Relaxed structures from a DFT study of atomic O adsorbed on Mo(110) precovered with 12.5 CO per nm²

They can include metastable forms and reference structures, such as a clean host or a free molecule. Learned potentials proposed many of the starting structures, and made any amorphous part.

A slab (C14Mo64O14), relaxed in rev-vdW-DF2 with the first 32 atoms held:
92
Lattice="10.9074 0 0 -3.6358 10.2836 0 0 0 22.5" pbc="T T F"
Mo 0 0 6
Mo 2.727 0 6
Mo 5.454 0 6
Mo 8.181 0 6
Mo -0.909 2.571 6
Mo 1.818 2.571 6
Mo 4.545 2.571 6
Mo 7.272 2.571 6
Mo -1.818 5.142 6
Mo 0.909 5.142 6
Mo 3.636 5.142 6
Mo 6.363 5.142 6
Mo -2.727 7.713 6
Mo 0 7.713 6
Mo 2.727 7.713 6
Mo 5.454 7.713 6
Mo 0.909 1.285 8.226
Mo 3.636 1.285 8.226
Mo 6.363 1.285 8.226
Mo 9.089 1.285 8.226
Mo 0 3.856 8.226
Mo 2.727 3.856 8.226
Mo 5.454 3.856 8.226
Mo 8.181 3.856 8.226
Mo -0.909 6.427 8.226
Mo 1.818 6.427 8.226
Mo 4.545 6.427 8.226
Mo 7.272 6.427 8.226
Mo -1.818 8.998 8.226
Mo 0.909 8.998 8.226
Mo 3.636 8.998 8.226
Mo 6.363 8.998 8.226
Mo 5.441 0.018 10.437
Mo 10.895 0.018 10.437
Mo 0.015 7.694 10.437
Mo 5.469 7.694 10.437
Mo -0.897 2.562 10.457
Mo 1.818 2.588 10.474
Mo 4.557 2.562 10.457
Mo 7.271 2.588 10.474
Mo 3.639 5.125 10.473
Mo 9.092 5.125 10.473
Mo 0.899 5.151 10.457
Mo 6.353 5.151 10.457
Mo -2.71 7.728 10.454
Mo 2.744 7.728 10.454
Mo -0.923 10.268 10.454
Mo 4.531 10.268 10.454
Mo 2.73 3.857 12.631
Mo 8.184 3.858 12.631
Mo -1.815 8.998 12.611
Mo 0.912 8.999 12.621
Mo 3.639 8.998 12.611
Mo 6.366 8.999 12.621
Mo 0.92 1.258 12.709
Mo 3.651 1.32 12.68
Mo 6.374 1.258 12.709
Mo 9.105 1.321 12.68
Mo 1.808 6.393 12.679
Mo 7.262 6.393 12.679
Mo -0.913 6.456 12.708
Mo 4.541 6.456 12.709
Mo 0.003 3.857 12.777
Mo 5.457 3.857 12.777
C 1.588 0.447 14.443
C 7.042 0.447 14.443
C 1.127 3.215 14.397
C 6.58 3.214 14.396
C -1.111 4.497 14.402
C 4.343 4.498 14.401
C -1.552 7.272 14.451
C 3.902 7.273 14.451
C 4.193 1.541 14.637
C 9.647 1.54 14.637
C 1.296 6.159 14.643
C 6.75 6.159 14.643
C 0.933 8.992 14.678
C 6.388 8.992 14.678
O 1.458 3.118 15.515
O 6.911 3.117 15.515
O -1.439 4.594 15.521
O 4.015 4.594 15.521
O 1.774 0.159 15.557
O 7.228 0.159 15.557
O -1.73 7.56 15.566
O 3.723 7.56 15.566
O 4.348 1.657 15.775
O 9.802 1.656 15.776
O 1.149 6.039 15.782
O 6.603 6.038 15.781
O 0.942 8.992 15.828
O 6.397 8.991 15.828

A slab (C14Mo64O14), relaxed in rev-vdW-DF2 with the first 32 atoms held:
92
Lattice="10.9074 0 0 -3.6358 10.2836 0 0 0 22.5" pbc="T T F"
Mo 0 0 6
Mo 2.727 0 6
Mo 5.454 0 6
Mo 8.181 0 6
Mo -0.909 2.571 6
Mo 1.818 2.571 6
Mo 4.545 2.571 6
Mo 7.272 2.571 6
Mo -1.818 5.142 6
Mo 0.909 5.142 6
Mo 3.636 5.142 6
Mo 6.363 5.142 6
Mo -2.727 7.713 6
Mo 0 7.713 6
Mo 2.727 7.713 6
Mo 5.454 7.713 6
Mo 0.909 1.285 8.226
Mo 3.636 1.285 8.226
Mo 6.363 1.285 8.226
Mo 9.089 1.285 8.226
Mo 0 3.856 8.226
Mo 2.727 3.856 8.226
Mo 5.454 3.856 8.226
Mo 8.181 3.856 8.226
Mo -0.909 6.427 8.226
Mo 1.818 6.427 8.226
Mo 4.545 6.427 8.226
Mo 7.272 6.427 8.226
Mo -1.818 8.998 8.226
Mo 0.909 8.998 8.226
Mo 3.636 8.998 8.226
Mo 6.363 8.998 8.226
Mo 10.891 0.014 10.444
Mo 0.9 5.147 10.444
Mo 6.361 5.137 10.443
Mo 0.009 7.697 10.432
Mo 2.715 7.724 10.427
Mo 4.542 10.282 10.429
Mo 5.454 0.005 10.452
Mo -0.892 2.563 10.454
Mo 1.821 2.587 10.477
Mo 4.56 2.561 10.457
Mo 7.276 2.587 10.474
Mo 3.648 5.134 10.483
Mo 9.091 5.124 10.473
Mo -2.716 7.731 10.457
Mo 5.439 7.696 10.468
Mo -0.924 10.267 10.451
Mo 2.733 3.869 12.632
Mo 8.195 3.859 12.632
Mo 1.808 6.41 12.648
Mo 4.525 6.418 12.625
Mo -1.811 9.001 12.61
Mo 0.897 9.003 12.638
Mo 0.928 1.266 12.706
Mo 3.665 1.316 12.686
Mo 6.385 1.254 12.716
Mo 9.104 1.32 12.68
Mo 7.247 6.4 12.657
Mo -0.903 6.46 12.702
Mo 3.613 8.966 12.697
Mo 6.357 9.022 12.652
Mo 0.005 3.865 12.777
Mo 5.478 3.854 12.767
C 1.682 0.502 14.426
C 6.608 3.242 14.393
C 1.152 3.257 14.391
C -1.054 4.512 14.424
C 4.359 4.561 14.351
C 7.032 0.479 14.497
C -1.43 7.287 14.475
C 4.008 8.028 14.459
C 9.689 1.488 14.632
C 4.227 1.614 14.626
C 6.845 6.147 14.644
C 1.537 6.218 14.675
C 0.97 9.046 14.695
C 6.698 8.955 14.668
O 1.888 0.225 15.541
O 1.488 3.161 15.509
O 6.946 3.159 15.51
O -1.373 4.609 15.545
O 4.049 4.761 15.463
O 7.177 0.331 15.644
O -1.575 7.561 15.597
O 4.114 7.714 15.577
O 9.861 1.594 15.77
O 4.379 1.756 15.763
O 6.703 6.024 15.781
O 1.435 6.111 15.816
O 6.802 8.958 15.814
O 0.998 9.06 15.844

A slab (C14Mo64O14), relaxed in rev-vdW-DF2 with the first 32 atoms held:
92
Lattice="10.9074 0 0 -3.6358 10.2836 0 0 0 22.5" pbc="T T F"
Mo 0 0 6
Mo 2.727 0 6
Mo 5.454 0 6
Mo 8.181 0 6
Mo -0.909 2.571 6
Mo 1.818 2.571 6
Mo 4.545 2.571 6
Mo 7.272 2.571 6
Mo -1.818 5.142 6
Mo 0.909 5.142 6
Mo 3.636 5.142 6
Mo 6.363 5.142 6
Mo -2.727 7.713 6
Mo 0 7.713 6
Mo 2.727 7.713 6
Mo 5.454 7.713 6
Mo 0.909 1.285 8.226
Mo 3.636 1.285 8.226
Mo 6.363 1.285 8.226
Mo 9.089 1.285 8.226
Mo 0 3.856 8.226
Mo 2.727 3.856 8.226
Mo 5.454 3.856 8.226
Mo 8.181 3.856 8.226
Mo -0.909 6.427 8.226
Mo 1.818 6.427 8.226
Mo 4.545 6.427 8.226
Mo 7.272 6.427 8.226
Mo -1.818 8.998 8.226
Mo 0.909 8.998 8.226
Mo 3.636 8.998 8.226
Mo 6.363 8.998 8.226
Mo 5.443 0.02 10.437
Mo 10.891 0.019 10.44
Mo -1.806 5.148 10.441
Mo 0.015 7.7 10.437
Mo 5.471 7.692 10.435
Mo 1.815 2.59 10.477
Mo 4.556 2.558 10.459
Mo 7.272 2.578 10.467
Mo 9.997 2.569 10.47
Mo 3.634 5.125 10.468
Mo 6.369 5.136 10.466
Mo 0.898 5.153 10.456
Mo -2.715 7.727 10.459
Mo 2.743 7.728 10.451
Mo -0.926 10.265 10.451
Mo 4.529 10.269 10.453
Mo 2.728 3.868 12.628
Mo -1.813 9.004 12.614
Mo 0.909 8.994 12.621
Mo 3.636 9.004 12.608
Mo 6.366 9.01 12.625
Mo 6.367 1.243 12.701
Mo 0.93 1.268 12.71
Mo 3.662 1.327 12.687
Mo 9.108 1.308 12.7
Mo 8.14 3.807 12.726
Mo 5.425 3.872 12.717
Mo 1.81 6.399 12.673
Mo 7.275 6.39 12.681
Mo -0.917 6.451 12.706
Mo 4.548 6.455 12.697
Mo -0.014 3.865 12.769
C 1.7 0.5 14.425
C 1.132 3.246 14.381
C -1.09 4.521 14.44
C 4.436 4.457 14.414
C -1.554 7.278 14.446
C 3.915 7.297 14.432
C 7.066 0.498 14.461
C 7.185 3.433 14.508
C 4.391 1.604 14.568
C 9.688 1.57 14.642
C 1.331 6.186 14.648
C 6.699 6.279 14.639
C 0.932 9.023 14.678
C 6.424 9.072 14.679
O 1.904 0.227 15.541
O 1.486 3.158 15.493
O 4.091 4.577 15.524
O 3.745 7.599 15.546
O 7.261 0.21 15.573
O 7 3.293 15.65
O -1.287 4.647 15.586
O -1.729 7.581 15.559
O 4.555 1.719 15.711
O 9.854 1.699 15.778
O 1.195 6.079 15.789
O 6.538 6.199 15.779
O 0.944 9.037 15.827
O 6.452 9.095 15.828

A slab (C14Mo64O14), relaxed in rev-vdW-DF2 with the first 32 atoms held:
92
Lattice="10.9074 0 0 -3.6358 10.2836 0 0 0 22.5" pbc="T T F"
Mo 0 0 6
Mo 2.727 0 6
Mo 5.454 0 6
Mo 8.181 0 6
Mo -0.909 2.571 6
Mo 1.818 2.571 6
Mo 4.545 2.571 6
Mo 7.272 2.571 6
Mo -1.818 5.142 6
Mo 0.909 5.142 6
Mo 3.636 5.142 6
Mo 6.363 5.142 6
Mo -2.727 7.713 6
Mo 0 7.713 6
Mo 2.727 7.713 6
Mo 5.454 7.713 6
Mo 0.909 1.285 8.226
Mo 3.636 1.285 8.226
Mo 6.363 1.285 8.226
Mo 9.089 1.285 8.226
Mo 0 3.856 8.226
Mo 2.727 3.856 8.226
Mo 5.454 3.856 8.226
Mo 8.181 3.856 8.226
Mo -0.909 6.427 8.226
Mo 1.818 6.427 8.226
Mo 4.545 6.427 8.226
Mo 7.272 6.427 8.226
Mo -1.818 8.998 8.226
Mo 0.909 8.998 8.226
Mo 3.636 8.998 8.226
Mo 6.363 8.998 8.226
Mo 10.896 0.021 10.433
Mo 0.011 7.689 10.448
Mo 2.729 7.711 10.421
Mo 1.811 10.272 10.419
Mo 4.545 10.28 10.445
Mo -0.904 2.567 10.451
Mo 1.821 2.587 10.475
Mo 4.558 2.562 10.453
Mo 7.268 2.578 10.478
Mo 0.895 5.147 10.458
Mo 3.63 5.126 10.467
Mo 9.081 5.122 10.479
Mo 6.352 5.152 10.457
Mo -2.711 7.735 10.452
Mo 5.454 7.711 10.457
Mo -0.919 10.265 10.454
Mo 2.724 3.857 12.632
Mo 8.161 3.853 12.648
Mo -1.828 8.989 12.604
Mo 0.925 8.986 12.638
Mo 6.36 9 12.648
Mo 0.911 1.262 12.703
Mo 3.676 1.303 12.667
Mo 6.399 1.33 12.681
Mo 9.109 1.306 12.676
Mo 5.405 3.88 12.709
Mo 1.81 6.389 12.675
Mo 7.232 6.378 12.699
Mo -0.92 6.45 12.702
Mo 4.526 6.462 12.701
Mo 3.651 9.048 12.702
Mo -0.013 3.846 12.78
C 6.848 2.56 14.283
C 1.541 0.41 14.429
C 1.119 3.156 14.381
C -1.083 4.386 14.444
C 4.404 4.382 14.427
C -1.612 7.187 14.457
C 3.931 7.195 14.514
C 3.415 9.969 14.517
C 4.191 1.5 14.634
C 6.809 5.851 14.615
C 1.287 6.153 14.64
C 9.612 1.315 14.664
C 6.465 8.729 14.679
C 0.714 8.97 14.683
O 7.014 2.831 15.42
O 1.712 0.112 15.544
O 1.445 3.068 15.503
O 4.053 4.473 15.535
O -1.415 4.479 15.559
O -1.801 7.44 15.579
O 3.8 7.334 15.662
O 3.384 10.193 15.659
O 9.751 1.385 15.806
O 4.344 1.602 15.772
O 6.691 5.668 15.751
O 1.132 6.029 15.777
O 6.484 8.665 15.828
O 0.645 8.95 15.83

A slab (C14Mo64O15), relaxed in rev-vdW-DF2 with the first 32 atoms held:
93
Lattice="10.9074 0 0 -3.6358 10.2836 0 0 0 22.5" pbc="T T F"
Mo 0 0 6
Mo 2.727 0 6
Mo 5.454 0 6
Mo 8.181 0 6
Mo -0.909 2.571 6
Mo 1.818 2.571 6
Mo 4.545 2.571 6
Mo 7.272 2.571 6
Mo -1.818 5.142 6
Mo 0.909 5.142 6
Mo 3.636 5.142 6
Mo 6.363 5.142 6
Mo -2.727 7.713 6
Mo 0 7.713 6
Mo 2.727 7.713 6
Mo 5.454 7.713 6
Mo 0.909 1.285 8.226
Mo 3.636 1.285 8.226
Mo 6.363 1.285 8.226
Mo 9.089 1.285 8.226
Mo 0 3.856 8.226
Mo 2.727 3.856 8.226
Mo 5.454 3.856 8.226
Mo 8.181 3.856 8.226
Mo -0.909 6.427 8.226
Mo 1.818 6.427 8.226
Mo 4.545 6.427 8.226
Mo 7.272 6.427 8.226
Mo -1.818 8.998 8.226
Mo 0.909 8.998 8.226
Mo 3.636 8.998 8.226
Mo 6.363 8.998 8.226
Mo 2.727 0.001 10.446
Mo 7.249 2.572 10.433
Mo 6.384 5.125 10.434
Mo 8.154 7.742 10.407
Mo -3.619 10.277 10.448
Mo 8.187 0.008 10.47
Mo -0.902 2.55 10.478
Mo 1.846 2.566 10.465
Mo 4.56 2.567 10.462
Mo -1.816 5.14 10.457
Mo 0.917 5.108 10.463
Mo 3.654 5.168 10.477
Mo -0.003 7.683 10.471
Mo 2.709 7.724 10.451
Mo 5.436 7.71 10.452
Mo 1.811 10.277 10.464
Mo 9.11 1.312 12.602
Mo 4.559 6.435 12.612
Mo -0.98 6.456 12.568
Mo 7.245 6.461 12.623
Mo 0.92 1.288 12.745
Mo 3.671 1.313 12.744
Mo 6.409 1.278 12.715
Mo 2.791 3.793 12.718
Mo 0.071 3.915 12.656
Mo 5.506 3.889 12.742
Mo 8.234 3.891 12.703
Mo -1.799 8.972 12.71
Mo 0.924 9.039 12.694
Mo 3.653 8.98 12.708
Mo 6.38 9.018 12.676
Mo 1.82 6.446 12.763
O 0.25 5.555 13.819
C 2.055 0.589 14.404
C 7.387 0.681 14.404
C -0.206 1.564 14.43
C 6.67 3.318 14.403
C 4.632 4.604 14.44
C -1.112 8.137 14.432
C 4.473 8.237 14.409
C 9.146 4.025 14.501
C 4.517 1.464 14.592
C 2.055 3.54 14.601
C 1.572 9.008 14.624
C 7.068 8.999 14.594
C 7.289 6.213 14.664
C 2.331 6.399 14.748
O 7.715 0.571 15.52
O -0.525 1.623 15.547
O -0.931 7.783 15.527
O 4.666 7.951 15.527
O 2.166 0.453 15.564
O 6.808 3.208 15.561
O -1.43 4.165 15.601
O 4.501 4.823 15.579
O 4.701 1.558 15.732
O 1.8 3.439 15.725
O 7.245 9.032 15.736
O 7.281 6.116 15.81
O 1.747 9.067 15.766
O 2.367 6.36 15.892

A slab (C14Mo64O15), relaxed in rev-vdW-DF2 with the first 32 atoms held:
93
Lattice="10.9074 0 0 -3.6358 10.2836 0 0 0 22.5" pbc="T T F"
Mo 0 0 6
Mo 2.727 0 6
Mo 5.454 0 6
Mo 8.181 0 6
Mo -0.909 2.571 6
Mo 1.818 2.571 6
Mo 4.545 2.571 6
Mo 7.272 2.571 6
Mo -1.818 5.142 6
Mo 0.909 5.142 6
Mo 3.636 5.142 6
Mo 6.363 5.142 6
Mo -2.727 7.713 6
Mo 0 7.713 6
Mo 2.727 7.713 6
Mo 5.454 7.713 6
Mo 0.909 1.285 8.226
Mo 3.636 1.285 8.226
Mo 6.363 1.285 8.226
Mo 9.089 1.285 8.226
Mo 0 3.856 8.226
Mo 2.727 3.856 8.226
Mo 5.454 3.856 8.226
Mo 8.181 3.856 8.226
Mo -0.909 6.427 8.226
Mo 1.818 6.427 8.226
Mo 4.545 6.427 8.226
Mo 7.272 6.427 8.226
Mo -1.818 8.998 8.226
Mo 0.909 8.998 8.226
Mo 3.636 8.998 8.226
Mo 6.363 8.998 8.226
Mo 0.014 0 10.449
Mo 5.449 0.005 10.43
Mo 8.179 0.001 10.44
Mo -0.882 2.561 10.405
Mo 2.731 7.718 10.45
Mo -0.892 10.27 10.442
Mo 1.802 2.552 10.465
Mo 4.542 2.59 10.452
Mo 7.272 2.577 10.452
Mo 0.911 5.142 10.469
Mo 9.092 5.12 10.471
Mo 3.619 5.157 10.48
Mo 6.335 5.168 10.485
Mo 0.003 7.706 10.459
Mo 5.438 7.719 10.466
Mo 8.171 7.708 10.451
Mo 0.925 1.291 12.613
Mo 9.123 1.266 12.627
Mo 8.235 3.773 12.553
Mo 3.661 1.293 12.666
Mo 6.379 1.32 12.684
Mo 2.785 3.9 12.714
Mo 5.465 3.924 12.654
Mo -0.94 6.439 12.71
Mo 1.77 6.399 12.749
Mo 7.227 6.405 12.658
Mo -1.836 9.006 12.697
Mo 0.893 8.977 12.673
Mo 3.602 9.048 12.711
Mo 6.354 8.986 12.679
Mo -0.019 3.814 12.759
Mo 4.475 6.516 12.824
O 6.995 4.699 13.767
C 5.919 2.241 14.425
C -1.162 4.422 14.363
C -1.946 7.056 14.373
C 3.28 7.26 14.421
C -2.581 9.812 14.406
C 2.907 9.901 14.446
C 0.708 2.951 14.469
C 8.803 1.591 14.627
C 5.414 6.213 14.622
C 0.874 6.271 14.577
C 0.209 9.049 14.594
C 5.695 9.071 14.609
C 3.289 1.479 14.659
C 3.196 4.301 14.672
O 5.842 2.645 15.515
O -1.568 4.481 15.457
O -2.319 7.148 15.479
O -2.759 10.096 15.525
O 0.824 2.704 15.601
O 3.137 7.392 15.581
O 2.761 10.049 15.596
O 5.721 6.137 15.73
O 0.672 6.186 15.716
O 0.035 9.009 15.737
O 3.203 1.503 15.807
O 8.714 1.729 15.767
O 3.327 4.443 15.811
O 5.515 9.069 15.751

A slab (C14Mo64O15), relaxed in rev-vdW-DF2 with the first 32 atoms held:
93
Lattice="10.9074 0 0 -3.6358 10.2836 0 0 0 22.5" pbc="T T F"
Mo 0 0 6
Mo 2.727 0 6
Mo 5.454 0 6
Mo 8.181 0 6
Mo -0.909 2.571 6
Mo 1.818 2.571 6
Mo 4.545 2.571 6
Mo 7.272 2.571 6
Mo -1.818 5.142 6
Mo 0.909 5.142 6
Mo 3.636 5.142 6
Mo 6.363 5.142 6
Mo -2.727 7.713 6
Mo 0 7.713 6
Mo 2.727 7.713 6
Mo 5.454 7.713 6
Mo 0.909 1.285 8.226
Mo 3.636 1.285 8.226
Mo 6.363 1.285 8.226
Mo 9.089 1.285 8.226
Mo 0 3.856 8.226
Mo 2.727 3.856 8.226
Mo 5.454 3.856 8.226
Mo 8.181 3.856 8.226
Mo -0.909 6.427 8.226
Mo 1.818 6.427 8.226
Mo 4.545 6.427 8.226
Mo 7.272 6.427 8.226
Mo -1.818 8.998 8.226
Mo 0.909 8.998 8.226
Mo 3.636 8.998 8.226
Mo 6.363 8.998 8.226
Mo 10.897 0.006 10.446
Mo 9.995 2.574 10.449
Mo 0.909 5.14 10.447
Mo 9.088 5.14 10.443
Mo 2.759 7.687 10.422
Mo 5.453 7.71 10.441
Mo 8.172 7.726 10.442
Mo 8.181 0 10.45
Mo 1.827 2.572 10.453
Mo 4.538 2.568 10.452
Mo 7.272 2.567 10.453
Mo 3.64 5.138 10.451
Mo 6.362 5.137 10.452
Mo 0.008 7.716 10.461
Mo -0.936 10.281 10.47
Mo 1.802 10.276 10.472
Mo 0.957 8.957 12.577
Mo 0.86 1.333 12.68
Mo 6.355 1.284 12.695
Mo 9.088 1.286 12.692
Mo -0.006 3.877 12.692
Mo 2.72 3.874 12.688
Mo 5.441 3.851 12.696
Mo 8.176 3.86 12.68
Mo -0.93 6.445 12.673
Mo 1.811 6.437 12.679
Mo 4.543 6.44 12.686
Mo 7.274 6.451 12.685
Mo 3.63 8.997 12.676
Mo 6.403 9.019 12.674
Mo -1.799 9.068 12.666
Mo 3.606 1.27 12.784
O -0.303 9.762 13.855
C 3.716 7.031 14.448
C 0.955 7.085 14.408
C -1.776 7.213 14.353
C 8.327 1.804 14.502
C 5.573 1.869 14.476
C 1.902 4.444 14.466
C 4.633 4.437 14.469
C 7.373 4.377 14.475
C -0.819 4.46 14.467
C 6.435 6.933 14.472
C 2.874 9.617 14.461
C 0.192 1.706 14.564
C 2.864 1.868 14.578
C 5.904 9.573 14.573
O -1.945 7.603 15.442
O 0.776 7.344 15.528
O 8.178 1.904 15.65
O 5.453 1.993 15.627
O 7.219 4.471 15.623
O -0.977 4.622 15.609
O 1.748 4.59 15.611
O 4.482 4.556 15.615
O 6.275 7.004 15.621
O 3.543 7.131 15.595
O 2.612 9.695 15.591
O 0.031 1.826 15.706
O 2.737 1.956 15.725
O 5.754 9.683 15.715
